Relaxed structures from a DFT study of O on S's site in free-standing monolayer 1T-SnS2

They can include metastable forms and reference structures, such as a clean host or a free molecule. Learned potentials proposed many of the starting structures, and made any amorphous part.

A slab (OS71Sn36, charge +2), relaxed in HSE06:
108
Lattice="21.9573 0 0 -10.9787 19.0156 0 0 0 19" pbc="T T F"
S 20.663 1.623 7.7
S -0.228 3.47 7.698
S 2.037 0.932 8.002
S 3.61 4.196 8.068
S 5.474 7.392 8.124
S 9.142 13.742 8.126
S 10.977 16.953 8.07
S 5.545 1.023 8.182
S 9.179 1.045 8.244
S 7.318 4.208 8.168
S 10.998 4.213 8.242
S 1.719 7.371 8.248
S 9.159 7.383 8.173
S 12.832 7.378 8.244
S 14.656 10.549 8.248
S 3.638 10.563 8.193
S 7.314 10.563 8.155
S 10.991 10.556 8.176
S -5.469 13.706 8.25
S 5.476 13.746 8.193
S 12.82 13.736 8.173
S -7.266 16.864 8.184
S 7.282 17.004 8.249
S 12.842 1.058 8.29
S 14.674 4.21 8.3
S 16.496 7.368 8.303
S -3.649 10.528 8.294
S -0.024 10.538 8.3
S -1.826 13.717 8.284
S 1.817 13.737 8.261
S -3.64 16.886 8.255
S 0.012 16.901 8.282
S 3.667 16.93 8.298
S 16.555 1.044 8.36
S 18.357 4.188 8.364
S -1.78 7.32 8.361
Sn 0.121 0.115 9.413
Sn 1.787 3 9.412
Sn 3.65 6.298 9.52
Sn 9.176 15.868 9.521
Sn 5.47 3.149 9.582
Sn 7.309 6.329 9.592
Sn 5.494 9.494 9.605
Sn 9.147 9.505 9.608
Sn 7.33 12.674 9.606
Sn 10.979 12.684 9.596
Sn -9.144 15.867 9.585
Sn -7.245 18.969 9.631
Sn 10.97 0 9.729
Sn 9.139 3.169 9.672
Sn 12.802 3.178 9.732
Sn 10.968 6.339 9.666
Sn 14.628 6.34 9.735
Sn 1.86 9.547 9.69
Sn 12.799 9.51 9.67
Sn 16.454 9.503 9.738
Sn -3.667 12.678 9.734
Sn -0.003 12.686 9.736
Sn 3.661 12.672 9.668
Sn 14.63 12.679 9.68
Sn -5.476 15.823 9.693
Sn -1.831 15.843 9.727
Sn 1.817 15.838 9.735
Sn 5.467 15.794 9.69
Sn -3.637 19.01 9.69
Sn -1.739 3.113 9.793
Sn 16.478 3.187 9.769
Sn 18.284 6.315 9.771
Sn -1.855 9.549 9.779
Sn 3.608 19.011 9.776
Sn -0.002 6.561 9.934
Sn 7.122 18.9 9.934
O 0.044 2.084 10.334
S 1.704 5.061 10.901
S 9.274 18.173 10.902
S 3.554 2.116 10.998
S 5.419 5.261 11.014
S 10.957 14.855 11.017
S -9.208 18.045 10.999
S 7.272 2.129 11.1
S 9.11 5.289 11.094
S 3.644 8.375 11.053
S 7.299 8.436 11.05
S 10.954 8.46 11.1
S 5.504 11.608 11.071
S 9.148 11.639 11.052
S 12.778 11.644 11.1
S -7.36 14.818 11.105
S 7.373 14.835 11.053
S -5.492 17.958 11.134
S 10.968 2.12 11.162
S 14.675 2.102 11.207
S 18.445 2.06 11.192
S -1.714 5.175 11.193
S 12.795 5.286 11.166
S 16.484 5.268 11.229
S -3.634 8.418 11.21
S 14.624 8.453 11.169
S -5.503 11.62 11.168
S -1.834 11.637 11.208
S 1.855 11.62 11.155
S -3.669 14.791 11.175
S 0 14.786 11.189
S 3.669 14.762 11.155
S 1.809 17.949 11.205
S -1.838 17.962 11.172
S 0.028 8.557 11.302
S 5.408 17.877 11.301

A slab (OS71Sn36, charge +1, net moment 1 μB), relaxed in HSE06:
108
Lattice="21.9573 0 0 -10.9787 19.0156 0 0 0 19" pbc="T T F"
S 20.667 1.625 7.736
S -0.219 3.47 7.731
S 2.034 0.938 8.029
S 3.618 4.196 8.102
S 10.986 16.955 8.1
S 5.547 1.028 8.198
S 9.173 1.055 8.244
S 7.317 4.213 8.194
S 1.755 7.392 8.238
S 5.474 7.398 8.171
S 9.156 7.393 8.213
S 3.648 10.56 8.223
S 7.316 10.566 8.207
S 10.985 10.558 8.214
S -5.475 13.712 8.247
S 5.486 13.743 8.22
S 9.139 13.744 8.169
S 12.82 13.741 8.196
S -7.266 16.866 8.199
S 7.284 16.963 8.228
S 12.835 1.064 8.278
S 16.497 1.067 8.315
S 10.995 4.222 8.254
S 14.668 4.212 8.296
S -1.819 7.362 8.327
S 12.822 7.388 8.26
S 16.497 7.376 8.299
S -3.651 10.536 8.285
S -0.013 10.544 8.292
S 14.651 10.551 8.257
S -1.818 13.722 8.274
S 1.822 13.737 8.266
S -3.637 16.889 8.25
S 0.014 16.897 8.271
S 3.669 16.923 8.285
S 18.371 4.186 8.366
Sn 0.127 0.115 9.458
Sn 1.793 3.001 9.459
Sn 5.471 3.151 9.608
Sn 3.643 6.297 9.562
Sn 7.307 6.331 9.635
Sn 10.979 12.692 9.635
Sn -9.142 15.872 9.609
Sn 9.177 15.882 9.558
Sn 10.978 0.002 9.719
Sn 14.6 0.003 9.748
Sn 9.143 3.17 9.684
Sn 12.808 3.178 9.732
Sn 10.972 6.341 9.69
Sn 14.636 6.34 9.739
Sn 1.858 9.54 9.699
Sn 5.492 9.496 9.656
Sn 9.147 9.509 9.657
Sn 12.803 9.512 9.691
Sn 16.46 9.503 9.737
Sn -7.323 12.682 9.687
Sn -3.662 12.677 9.724
Sn 0.002 12.684 9.731
Sn 3.665 12.675 9.694
Sn 7.331 12.682 9.655
Sn -5.472 15.826 9.693
Sn -1.823 15.843 9.715
Sn 1.825 15.841 9.727
Sn 5.476 15.807 9.692
Sn -7.244 18.972 9.652
Sn -3.633 19.011 9.691
Sn -1.742 3.118 9.833
Sn 16.482 3.184 9.758
Sn 18.291 6.318 9.762
Sn -1.851 9.541 9.757
Sn -0.003 6.53 9.879
Sn 7.154 18.925 9.862
O 0.047 2.087 10.373
S 1.736 5.062 10.937
S 9.293 18.15 10.934
S 3.571 2.114 11.031
S -9.194 18.036 11.031
S 7.282 2.123 11.113
S 5.421 5.254 11.052
S 9.121 5.285 11.12
S 3.638 8.383 11.088
S 7.305 8.44 11.1
S 10.963 8.46 11.131
S 5.507 11.612 11.117
S 9.151 11.639 11.099
S 12.791 11.644 11.121
S -7.347 14.818 11.115
S 7.366 14.844 11.084
S 10.968 14.864 11.051
S -5.469 17.948 11.142
S 10.973 2.122 11.163
S 14.667 2.101 11.197
S 18.43 2.081 11.2
S -1.734 5.182 11.204
S 12.797 5.283 11.174
S 16.494 5.265 11.225
S -3.636 8.431 11.203
S 14.631 8.459 11.176
S -5.5 11.621 11.167
S -1.826 11.63 11.196
S 1.846 11.617 11.167
S -3.66 14.791 11.166
S 0.003 14.79 11.181
S 3.673 14.78 11.163
S -1.83 17.96 11.164
S 1.826 17.953 11.19
S 0.024 8.538 11.269
S 5.43 17.898 11.256

A slab (OS71Sn36), relaxed in HSE06:
108
Lattice="21.9573 0 0 -10.9787 19.0156 0 0 0 19" pbc="T T F"
S 1.888 1.023 7.946
S 20.09 1.023 7.94
S 0.011 4.277 7.941
S 18.303 4.223 8.044
S 16.457 1.049 8.086
S 5.518 1.051 8.099
S 12.811 1.052 8.147
S 3.673 4.223 8.055
S 7.331 4.222 8.133
S 14.642 4.222 8.121
S -1.83 7.409 8.087
S 1.85 7.409 8.093
S 5.502 7.393 8.133
S 12.813 7.393 8.147
S 16.473 7.394 8.122
S -3.654 10.565 8.148
S 0.009 10.567 8.143
S 9.157 13.724 8.132
S 12.817 13.724 8.133
S -7.3 16.88 8.098
S -3.646 16.895 8.15
S 3.663 16.893 8.141
S 7.318 16.879 8.091
S 10.988 16.891 8.053
S 9.161 1.052 8.153
S 10.985 4.221 8.152
S 9.158 7.392 8.152
S 3.673 10.563 8.152
S 7.328 10.56 8.157
S 10.986 10.558 8.152
S 14.646 10.561 8.153
S -5.48 13.725 8.154
S -1.822 13.729 8.163
S 1.839 13.728 8.161
S 5.497 13.723 8.152
S 0.007 16.898 8.162
Sn 0.008 0.101 9.394
Sn -1.728 3.112 9.39
Sn 1.746 3.112 9.397
Sn 3.662 -0.002 9.501
Sn 5.46 3.165 9.541
Sn 16.514 3.165 9.526
Sn -3.632 6.301 9.528
Sn 0.009 6.328 9.491
Sn 3.65 6.301 9.539
Sn -9.159 15.873 9.54
Sn 9.176 15.873 9.537
Sn 7.332 19.013 9.492
Sn 9.147 3.166 9.599
Sn 12.827 3.166 9.591
Sn 7.319 6.329 9.586
Sn 10.987 6.332 9.599
Sn 14.656 6.329 9.575
Sn -5.477 9.493 9.592
Sn -1.821 9.497 9.581
Sn 1.838 9.497 9.585
Sn 5.494 9.493 9.6
Sn 9.156 9.503 9.604
Sn 12.818 9.503 9.6
Sn -7.317 12.68 9.599
Sn -3.653 12.671 9.61
Sn 0.009 12.67 9.609
Sn 3.67 12.671 9.61
Sn 7.334 12.68 9.6
Sn 10.987 12.682 9.586
Sn -5.486 15.845 9.591
Sn -1.823 15.842 9.612
Sn 1.84 15.843 9.608
Sn 5.503 15.845 9.583
Sn -3.657 19.014 9.591
Sn 0.009 19.013 9.609
Sn 3.674 19.014 9.579
O 0.007 2.11 10.157
S 3.548 2.107 10.926
S 18.424 2.107 10.916
S -1.762 5.175 10.916
S 1.776 5.176 10.923
S -9.201 18.059 10.925
S 9.215 18.059 10.921
S 7.281 2.114 11.026
S 10.99 2.113 11.049
S 14.695 2.114 11.014
S 5.464 5.259 11.011
S 9.147 5.276 11.047
S 12.831 5.276 11.04
S 16.51 5.258 10.998
S -3.633 8.402 11.015
S 0.007 8.407 11.004
S 3.648 8.403 11.024
S 7.321 8.437 11.049
S 14.655 8.435 11.041
S -5.485 11.611 11.05
S 9.162 11.627 11.049
S 12.813 11.626 11.047
S -7.34 14.822 11.025
S 7.356 14.824 11.022
S 10.986 14.824 11.01
S -5.515 17.973 11.012
S 1.851 17.962 11.049
S 5.532 17.975 11.002
S 10.989 8.446 11.053
S -1.822 11.601 11.05
S 1.838 11.603 11.052
S 5.502 11.614 11.053
S -3.662 14.789 11.055
S 0.01 14.785 11.06
S 3.68 14.792 11.051
S -1.83 17.961 11.054

A slab (OS71Sn36, charge +2), relaxed in rev-vdW-DF2:
108
Lattice="22.0974 0 0 -11.0487 19.1369 0 0 0 19" pbc="T T F"
S 20.775 1.639 7.68
S -0.241 3.512 7.681
S 2.055 0.938 7.975
S 3.641 4.228 8.037
S 11.048 17.059 8.04
S 7.367 4.238 8.143
S 5.513 7.44 8.102
S 7.364 10.633 8.134
S 9.203 13.831 8.104
S 12.903 13.827 8.144
S 5.584 1.029 8.155
S 9.24 1.054 8.216
S 11.067 4.242 8.214
S 1.735 7.409 8.209
S 9.218 7.434 8.151
S 12.913 7.429 8.215
S 3.667 10.629 8.162
S 11.061 10.626 8.152
S 14.749 10.62 8.214
S -5.501 13.797 8.216
S -1.835 13.808 8.247
S 1.832 13.826 8.224
S 5.519 13.836 8.163
S -7.308 16.975 8.155
S -3.66 16.997 8.225
S 0.014 17.011 8.247
S 7.341 17.12 8.21
S 12.926 1.07 8.255
S 16.665 1.063 8.321
S 14.767 4.24 8.27
S 18.472 4.218 8.341
S -1.796 7.361 8.319
S 16.601 7.417 8.27
S -3.671 10.596 8.254
S -0.021 10.608 8.257
S 3.693 17.04 8.258
Sn 0.119 0.114 9.417
Sn 1.803 3.027 9.415
Sn 3.677 6.339 9.532
Sn 9.239 15.972 9.534
Sn 5.508 3.17 9.59
Sn 7.358 6.371 9.607
Sn 5.531 9.555 9.616
Sn 9.207 9.568 9.623
Sn 7.38 12.758 9.618
Sn 11.051 12.767 9.608
Sn -9.199 15.97 9.592
Sn -7.289 19.092 9.638
Sn 11.044 0.001 9.732
Sn 9.199 3.191 9.681
Sn 12.884 3.201 9.737
Sn 11.039 6.382 9.676
Sn 14.72 6.385 9.739
Sn 1.871 9.607 9.688
Sn 12.882 9.574 9.676
Sn 16.56 9.567 9.736
Sn -7.371 12.763 9.682
Sn -3.687 12.761 9.732
Sn 0.001 12.768 9.732
Sn 3.687 12.755 9.669
Sn -5.507 15.926 9.698
Sn -1.838 15.945 9.729
Sn 1.833 15.941 9.733
Sn 5.506 15.902 9.688
Sn -3.656 19.132 9.698
Sn -1.76 3.142 9.814
Sn 16.579 3.212 9.779
Sn 18.398 6.361 9.779
Sn -1.863 9.609 9.769
Sn 3.637 19.135 9.771
Sn -0.001 6.59 9.918
Sn 7.183 19.032 9.92
O 0.044 2.1 10.38
S 1.721 5.096 10.948
S 3.574 2.133 11.037
S -9.268 18.164 11.038
S 9.337 18.285 10.952
S 7.319 2.142 11.145
S 5.459 5.295 11.062
S 9.171 5.324 11.141
S 3.665 8.431 11.094
S 7.348 8.492 11.1
S 11.027 8.517 11.145
S 5.538 11.686 11.115
S 9.209 11.716 11.101
S 12.865 11.721 11.141
S -7.403 14.916 11.145
S 7.421 14.936 11.095
S 11.034 14.95 11.063
S 11.04 2.133 11.203
S 14.766 2.115 11.246
S 18.552 2.074 11.241
S -1.729 5.223 11.241
S 12.877 5.322 11.207
S -3.656 8.48 11.245
S 14.719 8.512 11.207
S -5.534 11.698 11.202
S -1.842 11.709 11.237
S 1.868 11.694 11.187
S -3.687 14.884 11.212
S 0.005 14.881 11.223
S 3.696 14.861 11.188
S -5.524 18.073 11.176
S -1.844 18.077 11.212
S 1.828 18.066 11.237
S 16.583 5.309 11.272
S 0.029 8.604 11.319
S 5.453 17.999 11.32

A slab (OS71Sn36), relaxed in rev-vdW-DF2:
108
Lattice="22.0974 0 0 -11.0487 19.1369 0 0 0 19" pbc="T T F"
S 1.891 1.035 7.899
S 20.206 1.034 7.899
S 0 4.311 7.9
S 5.548 1.061 8.042
S 16.549 1.059 8.045
S 3.687 4.257 8.002
S 18.41 4.256 8
S -1.85 7.465 8.045
S 1.851 7.466 8.047
S -7.351 16.991 8.043
S 7.35 16.99 8.048
S 11.048 17.004 8.001
S 9.214 1.059 8.102
S 12.885 1.058 8.103
S 11.049 4.249 8.093
S 7.368 4.252 8.072
S 14.729 4.251 8.071
S 5.524 7.447 8.076
S 9.207 7.444 8.086
S 12.889 7.443 8.084
S 16.574 7.447 8.072
S -3.682 10.639 8.104
S 0.001 10.644 8.109
S 3.683 10.64 8.111
S 7.361 10.635 8.1
S 11.048 10.632 8.087
S 14.736 10.634 8.095
S -5.518 13.817 8.103
S -1.837 13.822 8.129
S 1.84 13.822 8.135
S 5.517 13.817 8.111
S 9.203 13.819 8.077
S 12.893 13.819 8.074
S -3.672 17.004 8.103
S 0.001 17.006 8.128
S 3.673 17.003 8.109
Sn 0 0.102 9.381
Sn -1.752 3.138 9.382
Sn 1.752 3.139 9.384
Sn 3.68 0.002 9.479
Sn 18.418 0.002 9.482
Sn 5.488 3.19 9.519
Sn 16.61 3.19 9.518
Sn -3.665 6.347 9.519
Sn 3.665 6.347 9.522
Sn 0 6.376 9.482
Sn -9.226 15.979 9.519
Sn 9.226 15.979 9.522
Sn 7.361 0.003 9.573
Sn 11.049 0.003 9.601
Sn 14.737 0.003 9.577
Sn 9.197 3.191 9.574
Sn 12.9 3.191 9.574
Sn 7.357 6.374 9.557
Sn 11.049 6.378 9.568
Sn 14.74 6.374 9.554
Sn -5.521 9.559 9.575
Sn -1.841 9.563 9.577
Sn 1.841 9.563 9.58
Sn 5.521 9.559 9.581
Sn 9.206 9.569 9.573
Sn 12.891 9.57 9.569
Sn -7.372 12.766 9.576
Sn -3.685 12.757 9.602
Sn 0 12.756 9.617
Sn 3.685 12.757 9.612
Sn 7.372 12.766 9.582
Sn 11.049 12.768 9.559
Sn -1.843 15.949 9.611
Sn 1.843 15.949 9.617
Sn -5.529 15.951 9.573
Sn 5.529 15.951 9.581
O 0 2.127 10.181
S 3.566 2.124 10.942
S 18.532 2.125 10.942
S -1.782 5.215 10.943
S 1.781 5.215 10.944
S -9.264 18.176 10.941
S 9.265 18.177 10.943
S 7.319 2.135 11.038
S 14.778 2.136 11.04
S 5.495 5.298 11.022
S 16.602 5.299 11.02
S -3.668 8.46 11.04
S -0.001 8.465 11.033
S 3.667 8.46 11.045
S -7.396 14.921 11.04
S 7.398 14.921 11.046
S 11.05 14.919 11.023
S -5.559 18.094 11.028
S 5.559 18.096 11.032
S 11.048 2.137 11.067
S 9.198 5.317 11.052
S 12.901 5.318 11.051
S 7.363 8.494 11.057
S 11.05 8.504 11.055
S 14.735 8.495 11.052
S -5.533 11.69 11.069
S -1.846 11.679 11.084
S 1.844 11.679 11.089
S 5.534 11.689 11.076
S 9.215 11.703 11.058
S 12.884 11.703 11.054
S -3.698 14.89 11.081
S -0.002 14.885 11.101
S 3.698 14.891 11.089
S -1.854 18.085 11.08
S 1.852 18.086 11.083
